Relaxed structures from a DFT study of an O vacancy near the interface of amorphous Al2O3 on amorphous InGaZnO4

They can include metastable forms and reference structures, such as a clean host or a free molecule. Learned potentials proposed many of the starting structures, and made any amorphous part.

A reaction's end (Al52Ga20H2In20O157Zn20, charge +2), relaxed in r2SCAN:
271
Lattice="11 0 0 0 11 0 0 0 25.6374" pbc="T T T"
H 3.532 9.886 0.199
Ga 8.29 3.701 0.327
O 7.542 9.495 0.32
O 0.416 9.876 0.39
Zn 6.827 0.255 0.533
In 2.514 3.974 0.46
Zn 3.658 0.909 0.56
In 3.527 7.243 0.785
O 5.695 7.192 0.765
H 3.948 9.942 0.827
O 1.368 7.515 0.937
O 8.851 5.321 1.107
In 10.831 6.092 1.085
In 9.41 9.09 1.12
O 5.954 3.249 1.227
Ga 5.759 5.28 1.161
O 3.882 5.305 1.362
O 3.066 2.327 1.648
O 9.104 2.652 1.619
Zn 10.992 2.889 1.667
O 0.468 1.007 1.796
O 5.377 0.322 2.044
Zn 1.553 9.165 1.986
O 0.905 4.502 2.159
O 3.384 8.516 2.473
Ga 5.838 2.041 2.564
O 9.67 7.473 2.576
O 8.98 10.487 2.631
O 6.39 5.633 3
Zn 8.521 5.696 3.022
Ga 10.573 0.238 3.177
Ga 2.894 2.008 3.421
Zn 8.861 2.696 3.534
In 4.469 9.988 3.539
O 0.517 9.618 3.566
O 7.232 1.736 3.704
O 1.143 6.771 3.666
O 2.889 0.265 3.938
O 4.66 2.604 3.897
Ga 1.435 4.928 3.907
O 6.298 9.176 3.948
Ga 10.732 7.899 4.044
Zn 5.097 4.61 4.145
Zn 2.984 7.228 4.062
O 9.356 4.386 4.261
In 7.667 10.746 4.323
O 1.76 3.048 4.357
O 3.309 5.308 4.454
In 6.338 7.229 4.522
O 10.19 1.377 4.577
Zn 1.8 10.02 5.037
O 3.338 8.792 5.112
O 8.2 6.79 5.178
Ga 5.67 2.223 5.554
Zn 0.108 2.929 5.566
O 6.325 3.963 5.558
O 6.341 0.551 5.82
O 0.883 4.896 5.79
O 10.795 8.064 5.835
O 8.915 10.054 5.805
In 8.486 4.805 6.092
O 5.202 6.728 6.168
In 2.778 3.978 6.277
O 4.053 2.213 6.526
O 1.033 10.652 6.703
In 9.975 0.541 6.836
Zn 0.429 6.463 6.784
In 8.864 8.164 6.833
O 9.628 2.714 6.984
In 4.002 8.188 7.029
Zn 2.703 0.845 7.136
O 1.423 2.51 7.115
O 4.173 10.296 7.389
Zn 5.713 5.313 7.475
O 9.599 6.153 7.49
O 1.903 7.598 7.603
O 7.048 8.721 7.822
In 6.398 10.765 7.752
O 3.992 4.451 7.896
O 7.463 4.478 7.883
Ga 0.92 9.187 7.868
O 8.41 0.42 8.307
O 6.027 1.873 8.517
Ga 4.352 2.69 8.494
O 10.207 8.891 8.504
In 8.043 2.569 8.56
In 0.253 3.094 8.754
O 10.91 1.001 9.102
O 3.296 1.161 9.085
Zn 8.625 5.506 9.115
O 4.235 8.261 9.144
O 5.915 6.07 9.335
Ga 3.87 10.155 9.291
O 1.956 9.714 9.365
Zn 2.281 7.533 9.62
O 9.492 3.791 9.677
In 6.346 8.11 9.715
O 5.681 10.411 9.865
Zn 1.569 0.534 9.966
O 1.68 3.901 10.001
Ga 10.025 7.92 10.116
O 8.346 7.076 10.242
In 9.376 0.189 10.307
O 4.531 3.393 10.335
Ga 4.73 5.255 10.444
O 0.506 6.907 10.386
Zn 5.991 1.351 10.511
O 7.909 1.717 10.6
O 3.205 6.344 10.819
Ga 2.876 2.985 11.158
O 9.725 9.37 11.246
O 2.111 1.385 11.57
In 1.206 5.304 11.628
In 9.15 2.976 11.732
O 3.418 9.368 11.77
Zn 7.541 6.374 12.028
Ga 4.229 7.505 11.988
O 5.918 8.463 11.977
O 5.435 5.919 12.094
O 10.118 0.991 12.195
O 5.187 1.239 12.236
O 10.995 3.611 12.319
Zn 5.035 10.335 12.341
O 8.152 4.643 12.443
O 2.824 4.152 12.562
Ga 0.834 1.282 12.867
Ga 9.794 9.007 13.064
O 8.311 7.826 13.248
Ga 2.273 9.157 13.246
O 0.523 8.318 13.371
Zn 4.342 4.834 13.459
O 3.208 7.403 13.482
O 0.495 5.634 13.611
Ga 5.992 2.002 13.661
O 7.874 2.188 13.703
Ga 6.689 8.488 13.802
O 1.481 10.794 13.782
O 5.903 3.804 13.988
Al 0 4.008 14.11
Al 7.724 4.119 14.073
O 6.26 10.248 14.06
O 0.55 2.269 14.383
O 9.506 10.075 14.533
Al 0.608 7.025 14.601
In 9.351 1.176 14.869
O 9.363 3.846 14.899
O 7.42 5.654 15.024
O 3.056 9.295 15.061
O 5.694 7.666 15.221
O 4.096 5.735 15.299
Al 3.59 7.565 15.295
O 5.342 1.495 15.362
Al 1.872 10.509 15.532
O 10.176 7.322 15.576
O 3.024 3.407 15.727
O 1.934 6.804 15.698
Al 6.191 10.976 15.675
Al 5.786 5.782 15.825
O 0.662 4.27 15.933
Al 2.426 5.073 16.023
Al 8.62 6.563 16.018
Al 9.793 9.066 16.014
Al 1.333 2.531 16.071
O 7.834 0.372 16.239
O 2.192 1.028 16.271
O 8.145 8.329 16.306
O 0.428 9.757 16.33
Al 4.569 2.81 16.36
O 10.468 1.937 16.609
Al 9.725 3.631 16.718
O 5.697 4.175 16.749
O 5.505 9.806 16.785
Al 6.485 8.281 16.93
O 8.894 5.23 17.19
O 8.015 2.892 17.269
O 3.908 7.721 17.253
O 6.617 6.454 17.367
Al 7.219 4.421 17.625
O 2.703 10.241 17.725
Al 7.862 1.226 17.794
O 2.468 5.248 17.797
Al 4.146 9.367 17.817
O 4.257 2.002 17.887
O 1.512 2.647 18.03
Al 0.958 9.664 18.043
Al 2.603 1.111 18.118
Al 2.676 6.92 18.284
O 10.299 3.606 18.509
O 1.338 8.021 18.521
O 10.157 9.173 18.532
O 6.435 0.602 18.628
Al 10.839 1.854 18.622
Al 1.14 4.359 18.659
O 6.706 8.562 18.709
O 0.82 0.271 18.824
O 9.264 0.9 18.802
O 0.115 5.82 18.907
Al 9.438 5.134 19.215
Al 7.185 6.857 19.151
O 7.438 4.835 19.334
O 8.924 6.916 19.318
Al 10.674 7.52 19.253
Al 5.077 1.603 19.444
O 4.522 9.42 19.612
Al 9.448 10.363 19.644
Al 6.343 10.055 19.758
O 3.31 0.981 19.87
O 3.422 6.789 19.894
O 1.886 4.288 20.337
O 0.423 1.983 20.436
O 5.964 2.892 20.423
O 5.923 6.47 20.355
O 7.953 10.198 20.48
Al 0.924 0.265 20.711
Al 4.802 7.839 20.681
Al 6.133 4.706 20.785
O 5.546 0.442 20.87
O 9.735 4.792 20.944
O 2.037 9.833 20.852
Al 3.721 10.56 20.901
Al 2.923 5.551 21.045
O 0.072 7.561 20.99
O 10.396 10.436 21.09
Al 1.287 3.052 21.464
O 6.127 8.855 21.492
O 4.355 4.675 21.663
Al 1.627 8.234 21.749
Al 6.599 1.754 21.779
Al 0.01 5.863 21.803
O 3.577 8.253 21.966
O 1.778 6.337 22.142
Al 7.563 9.661 22.105
O 8.273 2.401 22.248
O 7.162 4.927 22.311
Al 8.858 4.258 22.398
O 0.96 0.528 22.544
O 2.676 2.502 22.505
O 0.395 4.004 22.619
O 3.838 10.958 22.728
Al 4.121 3.432 22.906
Al 10.57 10.287 22.87
O 7.007 0.173 22.977
O 9.009 9.117 22.983
O 5.629 2.526 23.082
O 9.748 5.999 23.097
Al 2.446 0.89 23.294
O 0.719 8.906 23.271
Al 4.165 8.015 23.571
Al 5.357 10.873 23.64
Al 6.529 5.795 23.729
O 4.971 6.51 23.762
Al 9.21 7.513 23.76
Al 8.716 1.725 23.856
O 9.313 3.553 24.226
O 7.532 7.188 24.241
O 9.999 0.511 24.252
Al 0.097 3.883 24.31
O 5.38 9.19 24.264
O 4.046 3.503 24.692
O 2.824 8.197 24.695
O 2.195 0.548 24.977
Al 5.767 2.769 24.958
Al 0.993 8.419 24.978
O 5.228 0.922 25.079
O 6.647 4.597 25.079
O 7.514 1.979 25.17
O 0.957 5.139 25.169
O 10.181 7.74 25.236
Al 6.526 8.238 25.263
O 0.617 2.561 25.358
Al 0.499 0.716 25.589

A reaction's end (Al52Ga20H2In20O157Zn20, charge +2), relaxed in HSE06:
271
Lattice="11 0 0 0 11 0 0 0 25.6374" pbc="T T T"
Ga 8.347 3.695 0.26
O 7.548 9.458 0.328
O 0.244 9.882 0.253
In 2.566 3.931 0.436
Zn 6.775 0.198 0.579
O 5.652 7.177 0.621
Zn 3.627 0.677 0.701
O 1.499 7.651 0.926
O 8.936 5.301 1.038
Ga 5.722 5.25 1.077
In 10.932 6.084 1.115
In 3.578 7.351 1.101
In 9.381 9.056 1.144
O 5.854 3.197 1.188
O 3.858 5.319 1.291
O 9.154 2.64 1.546
H 3.148 9.951 1.498
O 3.022 2.261 1.634
Zn 0.049 2.83 1.617
O 0.46 0.897 1.694
Zn 1.553 9.785 1.771
O 5.317 0.279 2.049
O 0.912 4.458 2.163
Ga 5.776 2.01 2.543
O 9.761 7.444 2.495
O 8.915 10.434 2.66
O 6.367 5.617 2.867
Zn 8.456 5.729 2.909
O 4.298 7.907 2.989
Ga 10.475 0.269 3.115
Ga 2.884 2.013 3.434
O 0.529 9.666 3.436
Zn 8.831 2.767 3.456
O 7.202 1.773 3.638
O 1.242 6.723 3.602
In 4.399 9.952 3.584
O 4.646 2.599 3.898
Ga 1.404 4.862 3.931
Ga 10.875 7.908 3.909
O 2.881 0.283 3.998
Zn 5.061 4.64 4.036
O 9.218 4.473 4.214
Zn 3.019 7.118 4.326
In 6.125 7.381 4.264
O 6.243 9.444 4.298
O 10.115 1.482 4.406
O 1.695 2.985 4.364
In 7.715 10.902 4.449
O 3.262 5.168 4.534
O 7.972 6.933 5.041
Zn 1.661 10.083 5.027
O 3.134 8.843 5.17
O 6.23 4.094 5.51
Ga 5.67 2.33 5.575
Zn 0.076 2.79 5.62
O 10.747 8.056 5.689
O 0.824 4.858 5.79
In 8.271 5.006 5.942
O 8.973 10.154 5.891
O 6.646 0.883 6.036
O 5.111 6.805 6.04
In 2.737 3.965 6.313
O 4.075 2.237 6.553
Zn 0.348 6.479 6.694
In 8.792 8.208 6.687
O 1.022 10.659 6.767
In 4.016 8.261 6.992
Zn 2.725 0.858 7.142
O 9.715 2.503 7.121
In 9.979 0.4 7.193
O 1.441 2.498 7.16
O 9.469 6.246 7.35
Zn 5.639 5.363 7.385
O 4.255 10.349 7.366
O 1.876 7.569 7.58
O 7.448 4.464 7.776
O 7.045 8.773 7.806
In 6.424 10.813 7.803
O 3.969 4.458 7.907
Ga 0.956 9.156 7.875
O 10.221 8.907 8.447
In 8.038 2.586 8.548
Ga 4.349 2.708 8.524
O 8.373 0.386 8.551
O 6.03 1.92 8.628
In 0.231 3.054 8.785
Zn 8.578 5.548 8.999
O 3.3 1.152 9.093
O 4.248 8.287 9.089
O 10.895 0.984 9.292
O 5.902 6.076 9.278
Ga 3.904 10.18 9.255
O 2.003 9.704 9.352
O 9.458 3.848 9.633
Zn 2.277 7.526 9.586
In 6.339 8.111 9.663
O 5.669 10.422 9.908
Zn 1.609 0.489 10.018
O 1.627 3.916 10.013
Ga 10.005 7.974 10.077
O 8.338 7.102 10.198
O 4.471 3.421 10.347
Ga 4.708 5.276 10.401
O 0.479 6.95 10.392
In 9.336 0.263 10.53
Zn 6.002 1.392 10.565
O 7.923 1.81 10.695
O 3.204 6.382 10.801
Ga 2.82 3.021 11.173
O 9.752 9.387 11.286
O 2.077 1.41 11.602
In 1.194 5.356 11.63
In 9.147 3.113 11.713
O 3.413 9.35 11.832
O 5.422 5.919 12.048
Zn 7.514 6.394 11.989
Ga 4.227 7.509 11.995
O 5.923 8.444 11.977
O 5.194 1.241 12.277
O 10.956 3.709 12.303
Zn 5.047 10.33 12.33
O 10.083 1.047 12.447
O 2.811 4.211 12.541
O 8.098 4.676 12.481
Ga 0.877 1.252 12.959
Ga 9.808 8.941 13.093
O 8.302 7.808 13.246
Ga 2.293 9.124 13.306
Zn 4.335 4.866 13.448
O 0.542 8.289 13.422
O 3.247 7.373 13.519
Ga 5.949 2.034 13.707
O 0.594 5.628 13.662
O 7.814 2.214 13.78
Ga 6.682 8.467 13.806
O 1.496 10.76 13.851
O 5.874 3.835 14.037
Al 0.046 4.018 14.104
Al 7.725 4.105 14.104
O 6.254 10.219 14.074
O 0.791 2.405 14.344
O 9.51 10.02 14.552
Al 0.639 7.006 14.66
In 9.288 1.122 14.812
O 9.409 3.847 14.872
O 7.44 5.613 15.08
O 3.068 9.254 15.107
O 5.72 7.632 15.241
O 4.108 5.711 15.342
Al 3.618 7.529 15.328
O 5.328 1.473 15.393
O 10.181 7.282 15.596
Al 1.889 10.464 15.598
Al 6.179 10.95 15.68
O 3.044 3.395 15.79
Al 5.8 5.726 15.848
O 1.958 6.788 15.765
O 0.663 4.26 16.026
Al 9.805 9.023 16.02
Al 1.369 2.516 16.07
Al 2.44 5.052 16.066
Al 8.628 6.528 16.067
O 7.821 0.337 16.234
O 2.206 0.999 16.301
Al 4.579 2.786 16.404
O 8.168 8.294 16.352
O 0.434 9.701 16.368
O 10.482 1.891 16.505
Al 9.784 3.597 16.684
O 5.716 4.136 16.795
O 5.52 9.777 16.805
Al 6.495 8.243 16.941
O 8.925 5.181 17.213
O 8.051 2.848 17.254
O 3.943 7.687 17.285
O 6.648 6.419 17.381
Al 7.26 4.368 17.626
O 2.706 10.193 17.73
Al 7.885 1.189 17.78
O 2.497 5.214 17.838
Al 4.161 9.336 17.826
O 4.263 1.955 17.917
Al 2.612 1.067 18.134
O 1.516 2.593 18.052
Al 0.964 9.608 18.078
Al 2.701 6.887 18.3
O 10.316 3.544 18.503
O 6.466 0.571 18.65
Al 10.864 1.811 18.639
Al 1.148 4.317 18.648
O 1.358 7.971 18.559
O 10.185 9.118 18.578
O 6.71 8.515 18.727
O 0.835 0.226 18.845
O 9.294 0.849 18.781
O 0.125 5.767 18.925
Al 7.206 6.809 19.148
Al 9.454 5.077 19.215
O 7.454 4.78 19.339
O 8.94 6.86 19.33
Al 10.687 7.464 19.276
Al 5.088 1.544 19.455
O 4.545 9.386 19.62
Al 9.472 10.325 19.65
Al 6.367 10.017 19.762
O 3.335 0.91 19.887
O 3.455 6.755 19.91
O 1.904 4.253 20.337
O 5.963 2.85 20.419
O 5.95 6.426 20.357
O 0.444 1.936 20.461
O 7.977 10.146 20.484
Al 0.941 0.221 20.727
Al 4.837 7.799 20.665
Al 6.149 4.665 20.774
O 5.583 0.393 20.894
O 9.754 4.731 20.948
O 2.034 9.779 20.854
Al 3.723 10.481 20.916
Al 2.952 5.505 21.044
O 0.084 7.501 21.01
O 10.406 10.406 21.102
Al 1.315 3.021 21.461
O 6.151 8.812 21.512
Al 6.618 1.73 21.737
O 4.375 4.608 21.653
Al 1.643 8.176 21.737
Al 0.043 5.796 21.802
O 3.603 8.261 21.95
O 1.822 6.311 22.139
Al 7.594 9.621 22.113
O 8.259 2.384 22.208
O 7.163 4.875 22.311
Al 8.857 4.212 22.388
O 2.688 2.442 22.503
O 0.99 0.451 22.565
O 0.464 4.007 22.615
O 3.858 10.909 22.736
Al 4.144 3.357 22.881
Al 10.583 10.234 22.866
O 7.105 0.17 22.987
O 9.04 9.059 22.99
O 5.603 2.367 23.08
O 9.775 5.941 23.093
Al 2.471 0.843 23.304
O 0.752 8.837 23.285
Al 4.316 8.057 23.5
Al 5.41 10.955 23.606
Al 6.542 5.767 23.715
O 5.006 6.517 23.655
Al 8.63 1.638 23.799
Al 9.242 7.448 23.759
O 9.976 0.502 24.174
O 9.324 3.508 24.175
O 7.559 7.155 24.22
O 5.472 9.237 24.21
Al 0.103 3.877 24.291
O 4.071 3.489 24.649
O 2.985 8.468 24.725
H 3.038 9.438 24.807
O 2.201 0.401 24.975
Al 5.739 2.699 24.991
Al 0.889 8.409 25.007
O 5.181 0.862 25.119
O 6.655 4.579 25.076
O 7.49 1.955 25.153
O 0.984 5.099 25.193
O 10.207 7.659 25.249
Al 6.557 8.229 25.212
O 0.653 2.518 25.278
Al 0.443 0.708 25.457

A reaction's end (Al52Ga20H2In20O157Zn20, charge +2), relaxed in HSE06:
271
Lattice="11 0 0 0 11 0 0 0 25.6374" pbc="T T T"
Ga 8.368 3.711 0.129
In 2.507 3.984 0.307
O 7.579 9.434 0.255
H 3.643 9.642 0.316
O 0.356 10.05 0.287
Zn 6.809 0.165 0.602
Zn 3.671 0.92 0.56
O 5.722 7.106 0.609
O 9.048 5.313 0.908
H 4.058 9.857 0.916
Ga 5.697 5.204 1.045
In 3.584 7.303 1.008
In 9.437 9.181 1.094
O 5.822 3.168 1.158
In 10.991 6.237 1.157
O 1.549 7.967 1.213
O 3.841 5.291 1.282
O 3.008 2.404 1.534
O 8.971 2.718 1.572
Zn 10.86 3.014 1.554
O 0.341 1.1 1.709
Zn 1.488 9.898 1.947
O 5.367 0.258 2.01
O 0.825 4.535 2.187
Ga 5.715 1.998 2.523
O 9.628 7.483 2.457
O 8.791 10.567 2.574
Zn 8.419 5.657 2.717
O 6.343 5.578 2.859
O 4.274 7.906 2.946
O 2.72 0.039 3.058
Ga 10.361 0.388 3.085
Ga 2.729 1.92 3.242
Zn 8.693 2.815 3.477
O 0.278 9.726 3.51
In 4.37 9.935 3.573
O 1.125 6.736 3.668
O 7.053 1.838 3.757
O 4.491 2.446 3.862
Ga 1.337 4.846 3.924
Ga 10.703 7.888 3.868
Zn 4.966 4.588 3.969
O 9.128 4.545 4.165
Zn 2.96 7.135 4.234
In 6.096 7.366 4.225
O 1.655 2.875 4.332
O 6.189 9.451 4.326
O 9.955 1.527 4.432
O 3.185 5.153 4.477
In 7.676 10.917 4.463
O 7.911 7.016 5.117
O 3.035 8.921 5.111
Zn 1.236 9.597 5.228
Ga 5.643 2.28 5.498
O 6.112 4.081 5.472
Zn 0.019 2.765 5.611
O 10.778 8.104 5.67
O 0.78 4.805 5.77
In 8.199 5.059 5.896
O 8.957 10.144 5.89
O 5.018 6.818 5.988
O 6.616 0.853 6.072
In 2.717 3.867 6.227
O 4.045 2.159 6.519
Zn 0.339 6.468 6.66
In 8.751 8.228 6.735
O 0.963 10.629 6.843
In 3.953 8.279 6.953
O 1.396 2.461 7.141
O 9.681 2.499 7.142
In 9.931 0.404 7.213
Zn 2.664 0.819 7.155
Zn 5.562 5.346 7.339
O 9.466 6.263 7.318
O 4.189 10.335 7.377
O 1.824 7.611 7.579
O 7.414 4.479 7.724
O 3.907 4.412 7.841
O 7.006 8.779 7.84
In 6.377 10.813 7.838
Ga 0.908 9.178 8.033
In 8 2.599 8.54
Ga 4.308 2.687 8.491
O 10.16 8.894 8.492
O 8.336 0.38 8.57
O 5.999 1.924 8.632
In 0.205 3.052 8.775
Zn 8.562 5.545 8.959
O 3.26 1.148 9.091
O 4.202 8.273 9.069
O 5.846 6.054 9.241
O 10.866 0.983 9.305
Ga 3.862 10.164 9.28
O 1.974 9.708 9.454
O 9.427 3.857 9.622
Zn 2.279 7.474 9.576
In 6.29 8.08 9.666
O 5.618 10.427 9.922
Zn 1.58 0.526 10.045
O 1.598 3.903 10.017
Ga 9.963 7.946 10.118
O 8.303 7.07 10.196
O 4.445 3.413 10.323
Ga 4.7 5.26 10.414
O 0.46 6.938 10.387
In 9.303 0.261 10.543
Zn 5.967 1.424 10.569
O 7.896 1.824 10.694
O 3.196 6.368 10.815
Ga 2.807 3.022 11.175
O 9.723 9.38 11.299
O 2.083 1.414 11.63
In 1.177 5.347 11.637
In 9.135 3.113 11.714
O 3.425 9.344 11.846
O 5.421 5.908 12.046
Zn 7.509 6.39 12.003
Ga 4.224 7.502 12.008
O 5.926 8.431 11.973
O 5.188 1.245 12.288
O 10.944 3.703 12.313
Zn 5.056 10.331 12.328
O 10.079 1.044 12.433
O 2.81 4.215 12.541
O 8.101 4.678 12.498
Ga 0.866 1.245 12.973
Ga 9.808 8.951 13.106
O 8.304 7.81 13.255
Ga 2.296 9.129 13.314
O 0.545 8.29 13.415
Zn 4.327 4.864 13.469
O 3.25 7.366 13.53
Ga 5.954 2.034 13.713
O 0.583 5.626 13.662
O 7.819 2.215 13.784
Ga 6.686 8.469 13.815
O 1.49 10.757 13.866
O 5.874 3.835 14.044
Al 0.037 4.016 14.117
Al 7.725 4.106 14.119
O 6.26 10.221 14.078
O 0.766 2.395 14.361
O 9.521 10.037 14.561
Al 0.646 7.007 14.654
In 9.293 1.144 14.842
O 9.404 3.841 14.891
O 7.443 5.616 15.091
O 3.071 9.256 15.107
Al 3.622 7.533 15.34
O 5.731 7.637 15.251
O 5.335 1.477 15.399
O 4.117 5.715 15.357
O 10.188 7.287 15.586
Al 1.893 10.459 15.617
Al 6.186 10.955 15.688
O 3.046 3.402 15.794
O 1.961 6.791 15.759
Al 5.808 5.737 15.869
O 0.663 4.267 16.025
Al 9.817 9.026 16.017
Al 1.37 2.521 16.084
Al 2.438 5.059 16.076
Al 8.64 6.531 16.07
O 7.826 0.348 16.246
O 2.201 1 16.308
Al 4.587 2.795 16.407
O 8.185 8.299 16.357
O 0.438 9.697 16.391
O 10.49 1.907 16.537
Al 9.792 3.614 16.712
O 5.729 4.143 16.811
O 5.531 9.781 16.812
Al 6.515 8.255 16.953
O 8.944 5.197 17.222
O 8.063 2.855 17.273
O 3.954 7.697 17.285
O 6.663 6.428 17.399
Al 7.282 4.381 17.639
O 2.715 10.184 17.729
Al 7.895 1.193 17.8
O 2.488 5.232 17.844
Al 4.181 9.341 17.85
O 4.263 1.946 17.906
Al 2.613 1.061 18.138
O 1.525 2.605 18.054
Al 0.974 9.603 18.104
Al 2.729 6.897 18.318
O 10.322 3.563 18.539
O 1.369 7.958 18.576
O 10.214 9.123 18.63
O 6.479 0.563 18.667
Al 10.879 1.825 18.651
Al 1.171 4.319 18.685
O 6.754 8.534 18.73
O 9.31 0.861 18.794
O 0.857 0.239 18.852
O 0.149 5.755 19.052
Al 7.236 6.833 19.162
Al 9.467 5.08 19.298
Al 10.713 7.473 19.34
Al 5.085 1.526 19.435
O 7.488 4.778 19.355
O 8.966 6.862 19.372
O 4.573 9.384 19.639
Al 9.506 10.348 19.678
Al 6.4 10.005 19.804
O 3.362 0.884 19.882
O 3.518 6.766 19.903
O 1.978 4.232 20.324
O 5.954 2.859 20.367
O 5.995 6.443 20.373
O 0.47 1.964 20.466
O 8.017 10.17 20.513
Al 0.971 0.244 20.737
Al 4.872 7.803 20.719
Al 6.15 4.677 20.758
O 5.609 0.395 20.917
O 2.044 9.779 20.855
Al 3.731 10.455 20.939
Al 2.997 5.509 21.015
O 9.729 4.753 21.067
O 0.097 7.528 21.073
O 10.437 10.439 21.128
Al 1.371 3.028 21.476
O 6.214 8.83 21.487
O 4.418 4.621 21.62
Al 6.561 1.749 21.676
Al 0.123 5.807 21.846
Al 1.677 8.199 21.788
O 3.65 8.296 21.987
O 1.903 6.345 22.099
Al 7.676 9.561 22.121
O 8.245 2.22 22.156
Al 8.778 3.966 22.322
O 7.19 4.806 22.279
O 2.768 2.437 22.451
O 1.032 0.495 22.56
O 0.606 4.073 22.617
O 3.881 10.911 22.746
Al 4.186 3.384 22.856
Al 10.661 10.25 22.889
O 5.662 2.426 23.049
O 9.126 9.043 23.005
O 7.15 0.062 23.082
Al 2.514 0.878 23.297
O 10.171 6.017 23.338
O 0.838 8.911 23.327
O 5.114 6.488 23.594
Al 4.207 7.938 23.598
Al 5.414 10.809 23.627
Al 8.466 1.331 23.724
Al 6.638 5.74 23.687
Al 9.409 7.478 23.845
O 9.276 3.668 24.06
O 9.979 0.496 24.164
Al 10.995 4.268 24.228
O 7.686 7.112 24.197
O 5.437 9.13 24.23
O 4.094 3.487 24.619
O 2.91 8.09 24.779
Al 5.779 2.691 24.944
O 2.176 0.665 24.988
O 5.236 0.849 25.061
O 7.52 1.931 25.103
O 6.677 4.545 25.056
Al 1.117 8.536 25.072
O 1.059 5.314 25.227
Al 6.605 8.156 25.172
O 0.506 2.77 25.267
O 10.349 7.802 25.337
Al 0.426 0.901 25.459
